Relaxed structures from a DFT study of these cases:
- Zn in place of one Mo atom 0.6 Å below the Si-terminated Mo3Si(110) surface
- Zn in place of one Mo atom 1.5 Å below the Si-terminated Mo3Si(110) surface
- Zn in place of one Mo atom 2.4 Å below the Si-terminated Mo3Si(110) surface
- Zn in place of one Mo atom 4.1 Å below the Si-terminated Mo3Si(110) surface

They can include metastable forms, forms that only their symmetry keeps from distorting, and reference structures, such as a clean host or a free molecule. Many lattices were held, and may come from another functional. Learned potentials proposed many of the starting structures, and made any amorphous part.

A slab (35 Mo, 16 Si and 1 Zn atoms), relaxed in rev-vdW-DF2 with the first 16 atoms held:
52
Lattice="8.4742 0 0 -2.8247 7.9895 0 0 0 23.9" pbc="T T F"
Si 0 0 5.5
Si 4.237 0 5.5
Si -1.412 3.995 5.5
Si 2.825 3.995 5.5
Mo 6.356 1.498 6.365
Mo 0.706 2.497 6.365
Mo 0.706 5.493 6.365
Mo 3.531 6.491 6.365
Mo 2.119 0 7.23
Mo 3.531 1.997 7.23
Mo 4.943 3.995 7.23
Mo -2.119 5.992 7.23
Mo 7.768 0.499 8.095
Mo -0.706 3.495 8.095
Mo 2.119 4.494 8.095
Mo 2.119 7.49 8.095
Si 1.411 2.002 8.93
Si 5.649 1.998 8.942
Si 0.005 5.989 8.932
Si 4.232 5.991 8.93
Mo 3.513 0.515 9.832
Mo 3.544 3.486 9.829
Mo 6.335 4.506 9.832
Mo -2.102 7.478 9.831
Mo -0.699 1.992 10.656
Mo 0.706 3.995 10.675
Mo 2.119 5.992 10.675
Mo 3.538 7.985 10.656
Mo 2.116 1.504 11.549
Mo 4.937 5.493 11.549
Mo -0.7 6.487 11.546
Mo 4.971 2.477 11.573
Si 4.235 0.005 12.406
Si 8.467 0.005 12.404
Si 2.832 3.99 12.418
Si 7.057 3.995 12.406
Mo 6.421 1.452 13.277
Mo 0.593 2.522 13.268
Mo 0.797 5.429 13.26
Mo 3.469 6.59 13.268
Mo 3.527 2.011 14.111
Mo 4.928 3.994 14.11
Mo -2.088 5.98 14.115
Mo -0.684 7.964 14.115
Mo -0.81 3.509 15.082
Mo 2.197 4.439 15.062
Mo 2.071 7.583 15.082
Zn 7.988 0.344 15.236
Si 0.086 5.931 15.638
Si 5.673 1.981 15.667
Si 1.39 2.073 15.655
Si 4.158 5.988 15.655

A slab (35 Mo, 16 Si and 1 Zn atoms), relaxed in rev-vdW-DF2 with the first 16 atoms held:
52
Lattice="8.4742 0 0 -2.8247 7.9895 0 0 0 23.9" pbc="T T F"
Si 0 0 5.5
Si 4.237 0 5.5
Si -1.412 3.995 5.5
Si 2.825 3.995 5.5
Mo 6.356 1.498 6.365
Mo 0.706 2.497 6.365
Mo 0.706 5.493 6.365
Mo 3.531 6.491 6.365
Mo 2.119 0 7.23
Mo 3.531 1.997 7.23
Mo 4.943 3.995 7.23
Mo -2.119 5.992 7.23
Mo 7.768 0.499 8.095
Mo -0.706 3.495 8.095
Mo 2.119 4.494 8.095
Mo 2.119 7.49 8.095
Si 1.409 2.004 8.932
Si 5.65 2 8.935
Si 0.004 5.985 8.932
Si 4.237 5.99 8.935
Mo 3.509 0.509 9.828
Mo 3.546 3.486 9.832
Mo 6.341 4.504 9.833
Mo -2.096 7.481 9.828
Mo 6.356 0 10.652
Mo -0.706 2 10.671
Mo 0.706 3.995 10.688
Mo 2.118 5.989 10.671
Mo 2.122 1.51 11.544
Mo -0.709 6.479 11.544
Mo 4.943 2.477 11.551
Mo 4.944 5.512 11.551
Si 4.221 0.016 12.426
Si -2.809 7.973 12.426
Si 2.913 4.001 12.471
Si 6.973 3.988 12.471
Mo 0.628 2.566 13.243
Mo 0.784 5.423 13.243
Mo 6.441 1.419 13.25
Mo 3.446 6.57 13.25
Mo 2.118 0 14.062
Mo 3.607 2.094 14.128
Mo 6.28 5.895 14.127
Mo 7.86 0.46 15.054
Mo -0.771 3.559 15.058
Mo 2.184 4.43 15.058
Mo 2.026 7.529 15.054
Zn 4.943 3.994 15.522
Si 1.4 2.006 15.594
Si 0.012 5.983 15.594
Si 5.788 1.814 15.687
Si 4.098 6.175 15.687

A slab (35 Mo, 16 Si and 1 Zn atoms), relaxed in rev-vdW-DF2 with the first 16 atoms held:
52
Lattice="8.4742 0 0 -2.8247 7.9895 0 0 0 23.9" pbc="T T F"
Si 0 0 5.5
Si 4.237 0 5.5
Si -1.412 3.995 5.5
Si 2.825 3.995 5.5
Mo 6.356 1.498 6.365
Mo 0.706 2.497 6.365
Mo 0.706 5.493 6.365
Mo 3.531 6.491 6.365
Mo 2.119 0 7.23
Mo 3.531 1.997 7.23
Mo 4.943 3.995 7.23
Mo -2.119 5.992 7.23
Mo 7.768 0.499 8.095
Mo -0.706 3.495 8.095
Mo 2.119 4.494 8.095
Mo 2.119 7.49 8.095
Si 1.409 2 8.94
Si 5.651 1.996 8.937
Si 0.001 5.991 8.929
Si 4.234 5.995 8.94
Mo 3.514 0.506 9.826
Mo 3.551 3.481 9.841
Mo 6.343 4.508 9.826
Mo -2.104 7.48 9.824
Mo 6.341 0.003 10.688
Mo 7.76 2.01 10.688
Mo 0.71 4.002 10.659
Mo 2.113 5.986 10.66
Mo 2.113 1.499 11.548
Mo 4.942 2.497 11.549
Mo 4.94 5.498 11.548
Mo -0.711 6.495 11.555
Si 4.23 0.009 12.406
Si 8.459 0.011 12.435
Si 2.821 3.997 12.404
Si 7.051 3.999 12.406
Zn 6.492 1.401 13.23
Mo 0.629 2.549 13.263
Mo 0.788 5.434 13.258
Mo 3.456 6.546 13.263
Mo 2.115 0.003 14.103
Mo 3.523 2.001 14.088
Mo 4.937 4.001 14.089
Mo 6.351 5.994 14.103
Mo -0.769 3.568 15.039
Mo 2.029 7.525 15.039
Mo 7.932 0.384 15.095
Mo 2.222 4.421 15.062
Si 5.794 1.896 15.524
Si 0.081 5.936 15.631
Si 1.35 2.038 15.659
Si 4.178 6.038 15.659

A slab (35 Mo, 16 Si and 1 Zn atoms), relaxed in rev-vdW-DF2 with the first 16 atoms held:
52
Lattice="8.4742 0 0 -2.8247 7.9895 0 0 0 23.9" pbc="T T F"
Si 0 0 5.5
Si 4.237 0 5.5
Si -1.412 3.995 5.5
Si 2.825 3.995 5.5
Mo 6.356 1.498 6.365
Mo 0.706 2.497 6.365
Mo 0.706 5.493 6.365
Mo 3.531 6.491 6.365
Mo 2.119 0 7.23
Mo 3.531 1.997 7.23
Mo 4.943 3.995 7.23
Mo -2.119 5.992 7.23
Mo 7.768 0.499 8.095
Mo -0.706 3.495 8.095
Mo 2.119 4.494 8.095
Mo 2.119 7.49 8.095
Si 1.41 2.005 8.932
Si 5.642 2.003 8.941
Si 0.01 5.985 8.935
Si 4.229 5.991 8.932
Mo 3.518 0.532 9.827
Mo 3.528 3.498 9.819
Mo 6.321 4.495 9.827
Mo -2.102 7.478 9.827
Mo -0.694 2.001 10.67
Mo 0.705 3.996 10.676
Mo 2.117 5.993 10.676
Mo 3.531 7.977 10.67
Mo -0.709 6.494 11.544
Mo 2.13 1.528 11.562
Zn 4.978 2.473 11.561
Mo 4.918 5.472 11.562
Si 4.246 0.027 12.418
Si 2.847 3.979 12.408
Si 7.039 3.977 12.418
Si -2.823 7.988 12.401
Mo 6.46 1.424 13.294
Mo 0.616 2.554 13.273
Mo 0.786 5.436 13.262
Mo 3.446 6.557 13.273
Mo 3.498 2.009 14.126
Mo 4.921 4.022 14.127
Mo -2.12 6.005 14.116
Mo -0.719 7.987 14.116
Mo 7.827 0.458 15.092
Mo -0.785 3.544 15.072
Mo 2.163 4.463 15.073
Mo 2.047 7.548 15.072
Si 5.687 1.971 15.637
Si 1.341 2.05 15.65
Si 0.056 5.952 15.64
Si 4.164 6.042 15.65
